Relaxed structures from a DFT study of these cases:
- the etch step (*Si)2(*SiF)GeF + F2(g) → (*Si)(*SiF)GeF2 + *SiF (F2 breaking the Ge-Si back bond) on Si0.5Ge0.5(100)-(2×1), with one F on each dimer atom
- the etch step F2(g) → F (on a further Ge) + F (on its neighbour Si and the site's own Ge), with the surface's Si-Ge (the named bond) parted (the first reaction of F2 near the Ge-Si back bond of (*Si)2(*SiF)GeF) on Si0.5Ge0.5(100)-(2×1), with one F on each dimer atom

They can include metastable forms and reference structures, such as a clean host or a free molecule. Learned potentials proposed many of the starting structures, and made any amorphous part.

A slab (F10Ge28H16Si28), relaxed in r2SCAN+rVV10 with the first 32 atoms held:
82
Lattice="11.0667 0 0 0 11.0667 0 0 0 25" pbc="T T F"
H 3.598 0.842 6.015
H 9.121 0.841 6.005
H 4.704 1.916 6.021
H 10.257 1.954 6.036
H 0.807 3.582 6.037
H 6.372 3.599 6.016
H 1.93 4.685 6.029
H 7.483 4.721 6.046
H 9.133 6.326 6.044
H 3.584 6.371 6
H 4.724 7.489 6.036
H 10.237 7.505 6.044
H 0.831 9.102 6.049
H 6.342 9.119 6.042
H 1.928 10.234 6.016
H 7.467 10.225 6.018
Ge 2.767 0 6.959
Ge 8.3 0 6.959
Si 0 2.767 6.959
Ge 5.533 2.767 6.959
Ge 2.767 5.533 6.959
Si 8.3 5.533 6.959
Si 0 8.3 6.959
Si 5.533 8.3 6.959
Si 1.383 1.383 8.343
Ge 6.917 1.383 8.343
Si 4.15 4.15 8.343
Ge 9.683 4.15 8.343
Si 1.383 6.917 8.343
Si 6.917 6.917 8.343
Ge 4.15 9.683 8.343
Ge 9.683 9.683 8.343
Si 2.725 2.809 9.671
Si 0.043 5.527 9.708
Ge 5.549 5.517 9.711
Ge 2.718 8.297 9.722
Si 8.269 8.302 9.688
Si 5.56 11.048 9.715
Ge 11.065 0.038 9.773
Ge 8.335 2.733 9.803
Ge 4.131 1.393 10.978
Ge 9.682 6.933 11.02
Si 1.354 4.129 11.115
Si 6.95 4.171 11.089
Ge 4.113 6.895 11.125
Si 1.382 9.696 11.094
Ge 6.922 9.658 11.161
Si 9.706 1.368 11.254
Si 2.775 0.012 12.354
Ge 5.563 2.756 12.39
Si 8.287 5.589 12.397
Ge 0.006 8.314 12.469
Si 5.443 8.299 12.498
Si 0.016 2.785 12.559
Ge 2.742 5.482 12.567
Ge 8.358 11.001 12.699
Si 6.766 6.814 13.732
Si 1.464 1.352 13.783
Si 4.12 9.772 13.784
Ge 4.21 4.085 13.926
Ge 9.644 4.257 13.874
Ge 6.861 1.399 13.968
Ge 1.388 6.947 13.965
Si 9.871 9.654 14.054
F 7.528 7.882 14.7
Si 5.022 0.416 15.106
Ge 3.291 2.165 15.083
Ge 7.751 3.349 15.133
Si 5.992 5.082 15.123
Ge 2.317 8.921 15.099
Si 0.607 10.704 15.101
Si 10.757 5.867 15.239
Ge 9.702 7.988 15.837
F 0.252 0.19 16.551
F 0.247 5.169 16.557
F 5.636 5.564 16.596
F 5.364 11.034 16.594
F 2.799 2.564 16.704
F 2.946 8.545 16.674
F 8.222 2.997 16.771
F 0.046 8.491 16.786
F 8.512 8.05 17.076

A slab (F10Ge28H16Si28), relaxed in r2SCAN+rVV10 with the first 32 atoms held:
82
Lattice="11.0667 0 0 0 11.0667 0 0 0 25" pbc="T T F"
H 3.598 0.842 6.015
H 9.121 0.841 6.005
H 4.704 1.916 6.021
H 10.257 1.954 6.036
H 0.807 3.582 6.037
H 6.372 3.599 6.016
H 1.93 4.685 6.029
H 7.483 4.721 6.046
H 9.133 6.326 6.044
H 3.584 6.371 6
H 4.724 7.489 6.036
H 10.237 7.505 6.044
H 0.831 9.102 6.049
H 6.342 9.119 6.042
H 1.928 10.234 6.016
H 7.467 10.225 6.018
Ge 2.767 0 6.959
Ge 8.3 0 6.959
Si 0 2.767 6.959
Ge 5.533 2.767 6.959
Ge 2.767 5.533 6.959
Si 8.3 5.533 6.959
Si 0 8.3 6.959
Si 5.533 8.3 6.959
Si 1.383 1.383 8.343
Ge 6.917 1.383 8.343
Si 4.15 4.15 8.343
Ge 9.683 4.15 8.343
Si 1.383 6.917 8.343
Si 6.917 6.917 8.343
Ge 4.15 9.683 8.343
Ge 9.683 9.683 8.343
Si 2.722 2.806 9.671
Si 0.036 5.522 9.708
Ge 5.543 5.53 9.733
Si 8.262 8.291 9.689
Si 5.551 11.034 9.715
Ge 0.012 0.032 9.752
Ge 8.313 2.779 9.766
Ge 2.762 8.274 9.757
Ge 4.11 1.37 10.973
Ge 9.633 6.882 11.025
Si 9.73 1.451 11.135
Si 1.366 4.143 11.116
Si 6.935 4.173 11.102
Si 1.381 9.677 11.084
Ge 4.197 6.925 11.243
Ge 6.918 9.649 11.163
Ge 5.509 2.763 12.368
Ge 10.998 8.32 12.42
Si 2.783 11.028 12.365
Ge 8.34 0.093 12.492
Si 0.037 2.761 12.532
Si 8.288 5.522 12.461
Ge 2.713 5.511 12.592
Si 5.601 8.281 12.699
Si 1.451 1.3 13.774
Si 4.116 9.738 13.844
Si 9.81 9.861 13.799
Ge 6.825 1.386 13.892
Ge 4.155 4.067 13.919
Ge 9.664 4.147 13.896
Ge 1.278 6.975 13.949
Si 6.953 6.749 13.992
F 8.737 9.131 14.779
Si 5.021 0.416 15.102
Ge 3.267 2.141 15.078
Ge 7.724 3.256 15.141
Ge 2.245 8.9 15.093
Si 0.523 10.674 15.084
Si 5.945 4.973 15.153
Si 10.72 5.823 15.237
Ge 8.614 6.912 15.805
F 0.127 0.045 16.562
F 5.404 0.009 16.592
F 0.295 5.218 16.562
F 5.413 5.401 16.59
F 2.752 2.513 16.699
F 8.184 2.668 16.707
F 8.102 5.493 16.747
F 2.692 8.518 16.731
F 8.534 8.065 17.077

A slab (F10Ge28H16Si28), relaxed in r2SCAN+rVV10 with the first 32 atoms held:
82
Lattice="11.0667 0 0 0 11.0667 0 0 0 25" pbc="T T F"
H 3.598 0.842 6.015
H 9.121 0.841 6.005
H 4.704 1.916 6.021
H 10.257 1.954 6.036
H 0.807 3.582 6.037
H 6.372 3.599 6.016
H 1.93 4.685 6.029
H 7.483 4.721 6.046
H 9.133 6.326 6.044
H 3.584 6.371 6
H 4.724 7.489 6.036
H 10.237 7.505 6.044
H 0.831 9.102 6.049
H 6.342 9.119 6.042
H 1.928 10.234 6.016
H 7.467 10.225 6.018
Ge 2.767 0 6.959
Ge 8.3 0 6.959
Si 0 2.767 6.959
Ge 5.533 2.767 6.959
Ge 2.767 5.533 6.959
Si 8.3 5.533 6.959
Si 0 8.3 6.959
Si 5.533 8.3 6.959
Si 1.383 1.383 8.343
Ge 6.917 1.383 8.343
Si 4.15 4.15 8.343
Ge 9.683 4.15 8.343
Si 1.383 6.917 8.343
Si 6.917 6.917 8.343
Ge 4.15 9.683 8.343
Ge 9.683 9.683 8.343
Si 2.722 2.804 9.661
Si 0.037 5.535 9.715
Ge 5.538 5.536 9.716
Si 8.286 8.276 9.687
Si 5.563 11.044 9.712
Ge 0.022 0.017 9.766
Ge 8.329 2.74 9.771
Ge 2.719 8.3 9.762
Ge 4.106 1.371 10.963
Si 1.366 4.132 11.106
Si 6.931 4.155 11.052
Ge 9.712 6.956 11.059
Ge 6.954 9.66 11.143
Si 9.723 1.393 11.179
Ge 4.161 6.93 11.198
Si 1.318 9.642 11.152
Ge 5.47 2.815 12.345
Si 8.315 5.509 12.344
Si 2.78 11.024 12.34
Si 0.051 2.733 12.524
Ge 8.331 0.044 12.597
Ge 2.693 5.528 12.576
Si 5.559 8.332 12.595
Ge 10.804 8.528 12.622
Si 1.49 1.299 13.77
Ge 9.657 4.144 13.842
Si 6.909 6.765 13.766
Si 4.136 9.764 13.823
Ge 6.776 1.447 13.853
Ge 4.155 4.127 13.925
Ge 1.242 7.021 13.86
Si 9.625 10.343 14.464
Si 5.021 0.453 15.1
Ge 3.278 2.185 15.082
Ge 7.723 3.301 15.097
Si 5.993 5.059 15.091
Ge 2.322 8.829 15.07
Si 10.729 5.829 15.152
Si 0.733 10.68 15.213
Ge 8.66 7.114 15.346
F 8.884 9.073 15.345
F 8.997 0.378 15.502
F 5.433 0.031 16.579
F 0.095 5.35 16.603
F 5.625 5.539 16.564
F 0.699 0.109 16.73
F 2.747 2.587 16.691
F 8.144 2.967 16.75
F 2.821 8.405 16.686
F 8.112 7.162 16.977
